Relaxed point defects in MgZn4Se5 (I-4)

Each is one defect in a periodic cell, named by the atoms that it adds and removes. Nearby atoms may have rearranged, and its site needn't be the most stable one. Unless it was free, the lattice is the bulk crystal's, which may come from another functional.

Zn in place of one Se atom (Mg5Se24Zn21, charge +3, atomic moments summing to 0.5 μB), relaxed in r2SCAN:
50
Lattice="0 9.0432 -5.7261 9.0432 0 -5.7261 -4.5216 -4.5216 -8.5892" pbc="T T T"
Zn 3.659 1.739 -17.227
Se 5.447 2.732 -15.859
Se 1.904 0.964 -15.687
Se -0.019 4.516 -15.728
Zn 2.431 -1.063 -14.591
Zn 0.852 2.717 -14.317
Mg 4.56 4.492 -14.26
Se -0.958 1.845 -12.966
Se 0.948 -1.884 -12.856
Se 2.631 3.603 -12.87
Se -2.648 5.458 -12.896
Se 6.392 5.506 -12.859
Zn 2.99 -0.673 -11.736
Mg -0.156 0 -11.472
Zn -1.762 3.629 -11.519
Zn 7.236 3.68 -11.507
Zn 1.757 -3.792 -11.449
Zn 1.82 5.449 -11.43
Zn 5.429 7.255 -11.433
Zn 5.687 -2.151 -11.173
Zn 3.484 2.108 -11.241
Se 3.559 -2.613 -10.11
Se 5.493 2.642 -10.103
Se 0.001 4.524 -10.065
Se 3.609 6.387 -10.08
Se 1.809 0.877 -9.97
Se 7.211 8.062 -9.971
Se -1.928 -0.96 -9.933
Zn -2.321 1.153 -8.934
Zn -0.837 -2.71 -8.58
Zn 6.286 0.893 -8.589
Mg 4.575 4.55 -8.624
Zn -0.835 6.295 -8.579
Zn 2.747 8.13 -8.6
Zn 2.754 -0.883 -8.452
Zn 0.881 2.885 -8.521
Se 0.955 -1.86 -7.192
Se 8.121 1.821 -7.235
Se -0.893 1.874 -7.194
Se 0.968 7.181 -7.225
Se 4.547 0.023 -7.126
Se 2.723 3.599 -7.134
Zn 3.5 1.755 -5.782
Zn 1.782 5.416 -5.767
Mg 0.042 -0.004 -5.722
Mg -0.01 8.997 -5.744
Se -0.005 4.509 -4.348
Se -1.803 -0.914 -4.207
Se 1.868 0.952 -4.21
Zn 0.861 2.765 -2.91

Zn in place of one Se atom (Mg5Se24Zn21, charge -1, atomic moments summing to 0.5 μB), relaxed in r2SCAN:
50
Lattice="0 9.0432 -5.7261 9.0432 0 -5.7261 -4.5216 -4.5216 -8.5892" pbc="T T T"
Zn 3.65 1.803 -17.07
Se 0.06 4.486 -15.791
Se 1.759 0.957 -15.721
Se 5.449 2.509 -15.607
Mg 4.51 4.593 -14.467
Mg 4.501 -4.505 -14.307
Zn 2.572 -0.914 -14.333
Zn 0.88 2.732 -14.274
Se 0.808 -1.923 -12.939
Se -0.945 1.826 -12.89
Se 2.63 3.731 -12.889
Zn 4.136 0.01 -12.795
Se -2.608 5.325 -12.834
Se 6.337 5.458 -12.835
Zn 5.857 -1.544 -11.846
Zn 1.865 -3.589 -11.48
Zn 3.477 1.884 -11.486
Zn 1.702 5.489 -11.491
Mg -0.012 -0.037 -11.424
Zn 7.185 3.634 -11.407
Zn 5.411 7.255 -11.44
Zn -1.883 3.496 -11.318
Se 3.723 -2.496 -10.299
Se 5.385 2.681 -10.051
Se 3.529 6.392 -10.097
Se -1.866 -1.032 -9.965
Se -0.035 4.526 -10.009
Se 7.197 8.073 -9.957
Se 1.768 0.996 -9.914
Zn 2.746 -0.908 -8.688
Zn -0.883 -2.844 -8.626
Zn 6.254 0.889 -8.616
Mg 4.442 4.539 -8.596
Zn 2.739 8.133 -8.563
Zn 0.836 2.763 -8.532
Zn -0.884 6.292 -8.527
Zn -2.579 0.181 -7.945
Se 0.91 -1.799 -7.269
Se 4.477 -0.025 -7.166
Se 8.027 1.831 -7.216
Se 0.953 7.179 -7.161
Se -0.956 1.872 -7.132
Se 2.621 3.587 -7.071
Mg 0.017 0.018 -5.689
Zn 3.527 1.735 -5.728
Zn 1.768 5.411 -5.666
Se -0.049 4.531 -4.259
Se -1.789 -0.948 -4.177
Se 1.823 0.925 -4.18
Zn 0.825 2.731 -2.826

Zn in place of one Se atom (Mg5Se24Zn21, charge -3, atomic moments summing to 0.5 μB), loosely relaxed in r2SCAN:
50
Lattice="0 9.0432 -5.7261 9.0432 0 -5.7261 -4.5216 -4.5216 -8.5892" pbc="T T T"
Zn 3.62 1.873 -17.244
Se 5.471 2.684 -15.876
Se 1.832 1.063 -15.787
Se 0.015 4.563 -15.802
Zn 3.338 -0.542 -14.514
Zn 0.929 2.801 -14.335
Mg 4.496 4.413 -14.261
Se 1.168 -1.824 -13.074
Se -0.838 1.789 -12.933
Se -2.552 5.337 -12.861
Se 2.56 3.711 -12.76
Se 6.357 5.427 -12.785
Zn 4.545 0.023 -12.542
Zn 5.492 -1.794 -11.56
Zn 1.848 -3.538 -11.478
Mg 0.204 -0.078 -11.514
Zn 3.502 1.758 -11.504
Zn -1.716 3.552 -11.461
Zn 5.403 7.261 -11.472
Zn 7.196 3.561 -11.386
Zn 1.677 5.526 -11.434
Se -1.75 -0.99 -10.132
Se 3.553 6.398 -10.079
Se 3.62 -2.756 -9.988
Se 5.402 2.723 -9.964
Se 7.193 8.159 -10.05
Se -0.006 4.496 -9.943
Se 1.776 0.992 -9.823
Zn -3.308 0.511 -8.821
Mg -4.476 -4.454 -8.615
Zn -0.904 -2.708 -8.623
Zn 2.729 -0.918 -8.638
Zn 6.325 0.886 -8.637
Zn 2.728 8.163 -8.588
Mg 4.477 4.563 -8.541
Zn -0.872 6.277 -8.49
Zn 0.747 2.667 -8.39
Se 8.146 1.836 -7.304
Se 0.884 -1.77 -7.211
Se 4.521 -0.011 -7.181
Se -1.19 1.814 -7.215
Se 0.994 7.164 -7.141
Se 2.654 3.564 -7.046
Mg -0.147 0.048 -5.742
Zn 3.749 1.806 -5.664
Zn 1.83 5.391 -5.657
Se 1.862 0.886 -4.335
Se -0.008 4.511 -4.286
Se -1.801 -1.032 -4.138
Zn 0.958 2.66 -2.914

Se in place of one Zn atom (Mg10Se51Zn39, charge +2), relaxed in r2SCAN:
100
Lattice="-9.0432 -9.0432 -5.7261 -13.5648 4.5216 -2.8631 9.0432 0 -11.4522" pbc="T T T"
Se -11.795 -3.611 -18.462
Zn -5.405 -7.286 -17.145
Zn -10.776 -5.51 -17.113
Zn -7.21 -3.742 -17.095
Se -3.58 -6.374 -15.797
Se -5.461 -2.657 -15.805
Se -9.043 -4.53 -15.716
Se -0.019 -4.505 -15.738
Se -10.891 -0.934 -15.671
Se -7.172 0.933 -15.68
Zn -2.747 -8.139 -14.322
Zn -8.129 -6.336 -14.284
Mg -13.549 -4.516 -14.306
Mg -4.519 -4.524 -14.307
Mg 4.493 -4.45 -14.258
Zn -9.939 -2.733 -14.279
Zn -0.914 -2.711 -14.284
Zn -6.305 -0.902 -14.299
Zn -2.742 0.877 -14.311
Zn 0.857 -6.194 -14.226
Se -0.942 -7.194 -12.936
Se -8.1 -1.859 -12.934
Se 0.941 -1.858 -12.939
Se -4.52 -0.003 -12.874
Se 4.528 -0.005 -12.877
Se -0.939 1.844 -12.937
Se -15.419 -5.472 -12.829
Se -6.375 -5.456 -12.823
Se -11.701 -3.586 -12.817
Se -2.671 -3.582 -12.824
Se -6.378 3.583 -12.818
Zn -5.418 -7.264 -11.477
Zn -10.829 -5.432 -11.458
Zn -1.767 -5.399 -11.464
Zn -16.198 -3.569 -11.54
Zn -7.249 -3.622 -11.462
Zn -12.635 -1.77 -11.458
Zn 1.789 -3.598 -11.438
Zn -3.611 -1.781 -11.44
Zn 5.416 -1.791 -11.44
Mg -9.038 0.001 -11.448
Mg 0.012 -0.018 -11.434
Zn -5.424 1.777 -11.444
Se -12.618 -6.383 -10.073
Se -3.582 -6.377 -10.099
Se -18.007 -4.62 -10.1
Se -14.475 -2.671 -10.076
Se -5.464 -2.657 -10.078
Se 3.59 -2.668 -10.069
Se -3.586 2.666 -10.072
Se -7.179 -8.106 -9.975
Se -9.042 -4.511 -10.023
Se 0.006 -4.518 -10.018
Se -10.892 -0.938 -9.958
Se -1.856 -0.934 -9.96
Se -7.182 0.939 -9.961
Se 1.858 0.934 -9.96
Zn -8.243 -6.358 -8.662
Zn -15.245 -0.848 -8.678
Mg -13.535 -4.531 -8.588
Mg -4.448 -4.484 -8.649
Se -18.976 -2.734 -8.586
Zn -9.952 -2.734 -8.581
Zn -0.882 -2.722 -8.596
Zn -6.294 -0.889 -8.595
Zn 2.74 -0.903 -8.595
Zn -11.779 0.903 -8.615
Zn -2.722 0.897 -8.586
Zn -8.143 2.735 -8.597
Se -9.998 -7.18 -7.207
Se -6.441 -5.365 -7.169
Se -8.102 -1.857 -7.222
Se 0.942 -1.856 -7.216
Se -4.517 0.007 -7.157
Se 4.525 -0.006 -7.16
Se -9.98 1.851 -7.215
Se -0.936 1.856 -7.208
Se -15.392 -5.476 -7.097
Se -11.702 -3.58 -7.095
Se -2.661 -3.569 -7.101
Se -17.046 -1.843 -7.15
Se -13.554 0 -7.148
Zn -10.909 3.582 -5.788
Zn -10.847 -5.414 -5.724
Zn -12.652 -1.792 -5.719
Zn -3.608 -1.757 -5.724
Mg -9.048 -0.003 -5.721
Mg -0.008 -0.01 -5.741
Zn -14.474 1.786 -5.725
Zn -5.4 1.785 -5.714
Zn -7.304 -3.523 -5.649
Se -5.447 -2.652 -4.354
Se -12.625 2.65 -4.343
Se -10.9 -0.937 -4.239
Se -1.849 -0.937 -4.233
Se -7.176 0.928 -4.244
Zn -2.751 0.89 -2.872
Zn -6.305 -0.898 -2.842
Zn -8.092 2.644 -2.782
Mg -0.07 -0.032 -0.051
